Relaxed surfaces of SiTi3Os4 (Im-3m)

Miller indices refer to the conventional cell with roughly a = 6.1 Å. A slab's termination, or an adsorbate's site, needn't be the most stable one. Unless it was free, the lattice is the bulk crystal's, which may come from another functional.

A (110) slab with Os6Si4Ti2 beyond the crystal's formula (14 Os, 6 Si and 8 Ti atoms), relaxed in r2SCAN:
28
Lattice="5.2674 0 0 -1.7558 4.9661 0 0 0 27.6024" pbc="T T F"
Os 2.634 0 7.446
Os -0.878 2.483 7.446
Si 0 0 7.493
Si 1.756 2.483 7.471
Os 0.881 1.246 9.521
Ti 3.499 1.25 9.46
Ti 0.013 3.716 9.46
Os 2.63 3.72 9.521
Ti 0 0 11.654
Os 2.634 0 11.657
Os -0.878 2.483 11.657
Si 1.756 2.483 11.673
Os 0.878 1.242 13.801
Ti 3.512 1.242 13.801
Ti 0 3.725 13.801
Os 2.634 3.725 13.801
Si 0 0 15.929
Os 2.634 0 15.945
Os -0.878 2.483 15.945
Ti 1.756 2.483 15.949
Os 0.875 1.237 18.081
Ti 3.524 1.233 18.142
Ti -0.013 3.734 18.142
Os 2.637 3.729 18.081
Si 0 0 20.132
Si 1.756 2.483 20.109
Os 2.634 0 20.156
Os -0.878 2.483 20.156

A (110) slab with Os4Si4 beyond the crystal's formula (20 Os, 8 Si and 12 Ti atoms), relaxed in r2SCAN:
40
Lattice="6.0823 0 0 0 8.6016 0 0 0 23.3016" pbc="T T F"
Ti 0 4.301 7.257
Os 1.557 2.077 7.444
Os 4.525 2.077 7.444
Si 3.041 4.301 7.417
Os 1.557 6.524 7.444
Os 4.525 6.524 7.444
Si 0 0 7.525
Si 3.041 0 7.471
Ti 3.041 2.145 9.475
Ti 0 2.152 9.454
Os 1.505 4.301 9.48
Os 4.577 4.301 9.48
Ti 0 6.449 9.454
Ti 3.041 6.457 9.475
Os 1.528 0 9.554
Os 4.555 0 9.554
Ti 0 0 11.651
Si 3.041 0 11.651
Os 1.514 2.171 11.651
Os 4.568 2.171 11.651
Si 0 4.301 11.651
Ti 3.041 4.301 11.651
Os 1.514 6.431 11.651
Os 4.568 6.431 11.651
Os 1.528 0 13.747
Os 4.555 0 13.747
Ti 3.041 2.145 13.826
Ti 0 2.152 13.848
Os 1.505 4.301 13.822
Os 4.577 4.301 13.822
Ti 0 6.449 13.848
Ti 3.041 6.457 13.826
Si 0 0 15.777
Si 3.041 0 15.83
Os 1.557 2.077 15.857
Os 4.525 2.077 15.857
Si 3.041 4.301 15.885
Os 1.557 6.524 15.857
Os 4.525 6.524 15.857
Ti 0 4.301 16.045

A (110) slab with Os6Si5Ti beyond the crystal's formula (14 Os, 7 Si and 7 Ti atoms), relaxed in r2SCAN:
28
Lattice="5.2674 0 0 -1.7558 4.9661 0 0 0 27.6024" pbc="T T F"
Si 3.334 1.367 7.442
Si 0.177 3.599 7.442
Os 0.769 1.088 7.535
Os 2.742 3.878 7.535
Ti 1.756 2.483 9.438
Os 2.634 0 9.499
Os -0.878 2.483 9.499
Si 0 0 9.617
Ti 3.502 1.248 11.645
Ti 0.01 3.718 11.645
Os 0.881 1.246 11.657
Os 2.631 3.721 11.657
Ti 0 0 13.801
Os 2.634 0 13.801
Os -0.878 2.483 13.801
Si 1.756 2.483 13.801
Os 0.881 1.246 15.946
Os 2.631 3.721 15.946
Ti 3.502 1.248 15.957
Ti 0.01 3.718 15.957
Si 0 0 17.985
Os 2.634 0 18.103
Os -0.878 2.483 18.103
Ti 1.756 2.483 18.165
Os 0.769 1.088 20.067
Os 2.742 3.878 20.067
Si 3.334 1.367 20.16
Si 0.177 3.599 20.16

A (110) slab with Os2SiTi beyond the crystal's formula (14 Os, 4 Si and 10 Ti atoms), relaxed in r2SCAN:
28
Lattice="5.2674 0 0 -1.7558 4.9661 0 0 0 27.6024" pbc="T T F"
Ti 1.756 2.483 7.262
Si 0 0 7.435
Os 2.634 0 7.454
Os -0.878 2.483 7.454
Ti 3.517 1.238 9.462
Os 0.885 1.252 9.528
Ti -0.006 3.729 9.462
Os 2.627 3.715 9.528
Ti 0 0 11.653
Os 2.634 0 11.664
Os -0.878 2.483 11.664
Si 1.756 2.483 11.655
Os 0.878 1.242 13.801
Ti 3.512 1.242 13.801
Ti 0 3.725 13.801
Os 2.634 3.725 13.801
Si 0 0 15.947
Os 2.634 0 15.939
Os -0.878 2.483 15.939
Ti 1.756 2.483 15.95
Os 0.871 1.232 18.074
Ti 3.506 1.246 18.14
Ti 0.006 3.721 18.14
Os 2.641 3.735 18.074
Os 2.634 0 20.148
Os -0.878 2.483 20.148
Si 1.756 2.483 20.167
Ti 0 0 20.34

A (110) slab with Os4Si4 beyond the crystal's formula (20 Os, 8 Si and 12 Ti atoms), relaxed in r2SCAN:
40
Lattice="6.0823 0 0 0 8.6016 0 0 0 23.3016" pbc="T T F"
Ti 0 2.216 7.28
Ti 0 6.386 7.28
Si 3.041 1.996 7.38
Si 3.041 6.605 7.38
Os 1.536 0 7.492
Os 4.546 0 7.492
Os 1.736 4.301 7.572
Os 4.347 4.301 7.572
Ti 0 4.301 9.436
Si 0 0 9.479
Ti 3.041 0 9.493
Os 1.515 2.164 9.502
Os 4.567 2.164 9.502
Os 1.515 6.438 9.502
Os 4.567 6.438 9.502
Si 3.041 4.301 9.665
Ti 0 2.136 11.631
Ti 0 6.466 11.631
Os 1.521 0 11.651
Os 4.562 0 11.651
Ti 3.041 2.136 11.671
Os 1.521 4.301 11.651
Os 4.562 4.301 11.651
Ti 3.041 6.466 11.671
Si 0 4.301 13.636
Ti 0 0 13.809
Si 3.041 0 13.822
Os 1.526 2.164 13.8
Os 4.556 2.164 13.8
Os 1.526 6.438 13.8
Os 4.556 6.438 13.8
Ti 3.041 4.301 13.866
Os 1.305 4.301 15.729
Os 4.777 4.301 15.729
Os 1.505 0 15.809
Os 4.577 0 15.809
Si 0 1.996 15.922
Si 0 6.605 15.922
Ti 3.041 2.216 16.022
Ti 3.041 6.386 16.022

A (110) slab with Os2Si2Ti2 beyond the crystal's formula (18 Os, 6 Si and 14 Ti atoms), relaxed in r2SCAN:
38
Lattice="6.0823 0 0 0 8.6016 0 0 0 23.3016" pbc="T T F"
Ti 2.999 0.007 7.318
Ti 0.043 4.294 7.318
Os 1.521 2.15 7.457
Si 2.962 4.381 7.486
Os 1.521 6.451 7.521
Os 4.562 6.451 7.465
Si 0.079 8.522 7.486
Ti 6.052 2.115 9.392
Ti 3.071 2.186 9.392
Os 4.538 0.019 9.505
Os 1.496 4.303 9.544
Os 4.586 4.281 9.505
Ti 3.045 6.449 9.517
Ti 6.078 6.453 9.517
Os 1.545 8.6 9.544
Os 1.521 2.15 11.583
Os 4.562 2.15 11.615
Ti 0 0 11.651
Si 3.041 0 11.651
Si 0 4.301 11.651
Ti 3.041 4.301 11.651
Os 1.521 6.451 11.686
Os 4.562 6.451 11.718
Os 4.537 0.002 13.758
Ti 0.004 2.148 13.784
Ti 3.037 2.152 13.784
Os 1.496 4.32 13.797
Os 4.586 4.299 13.758
Os 1.545 8.582 13.797
Ti 3.011 6.416 13.91
Ti 0.03 6.486 13.91
Si 6.003 0.08 15.816
Os 1.521 2.15 15.837
Os 4.562 2.15 15.781
Si 3.12 4.221 15.816
Os 4.562 6.451 15.844
Ti 6.04 4.308 15.984
Ti 3.084 8.594 15.984

A (110) slab with Os4Ti4 beyond the crystal's formula (20 Os, 4 Si and 16 Ti atoms), relaxed in r2SCAN:
40
Lattice="6.0823 0 0 0 8.6016 0 0 0 23.3016" pbc="T T F"
Ti 0 0 7.236
Ti 3.041 0 7.276
Ti 0 4.301 7.28
Os 1.594 2.177 7.441
Os 4.489 2.177 7.441
Si 3.041 4.301 7.433
Os 1.594 6.424 7.441
Os 4.489 6.424 7.441
Os 1.515 0 9.487
Os 4.567 0 9.487
Ti 0 2.153 9.455
Ti 3.041 2.15 9.49
Os 1.497 4.301 9.538
Os 4.585 4.301 9.538
Ti 0 6.448 9.455
Ti 3.041 6.451 9.49
Ti 0 0 11.651
Si 3.041 0 11.651
Os 1.517 2.138 11.651
Os 4.565 2.138 11.651
Si 0 4.301 11.651
Ti 3.041 4.301 11.651
Os 1.517 6.464 11.651
Os 4.565 6.464 11.651
Os 1.515 0 13.815
Os 4.567 0 13.815
Ti 0 2.153 13.846
Ti 3.041 2.15 13.812
Os 1.497 4.301 13.764
Os 4.585 4.301 13.764
Ti 0 6.448 13.846
Ti 3.041 6.451 13.812
Os 1.594 2.177 15.861
Os 4.489 2.177 15.861
Si 3.041 4.301 15.868
Os 1.594 6.424 15.861
Os 4.489 6.424 15.861
Ti 3.041 0 16.026
Ti 0 4.301 16.022
Ti 0 0 16.066
